Relaxed crystal structures

AgC2O2 (P21/c), relaxed in r2SCAN+rVV10:
{"group": "P2_1/c", "cell": {"a": 3.283, "b": 6.534, "c": 11.193, "beta": 79.29}, "sites": [["Ag", "4e", 0.387, 0.0198, 0.3356], ["C", "4e", 0.0158, 0.5457, 0.5875], ["C", "4e", 0.1143, 0.1426, 0.0172], ["O", "4e", 0.0271, 0.6148, 0.6916], ["O", "4e", 0.2539, 0.1824, 0.53]]}

Li2C2O4 (P21/c), relaxed in r2SCAN+rVV10:
{"group": "P2_1/c", "cell": {"a": 3.234, "b": 5.142, "c": 9.206, "beta": 103.72}, "sites": [["Li", "4e", 0.1184, 0.0318, 0.2088], ["C", "4e", 0.4081, 0.1356, 0.5115], ["O", "4e", 0.1486, 0.2304, 0.4019], ["O", "4e", 0.5284, 0.2346, 0.6399]]}
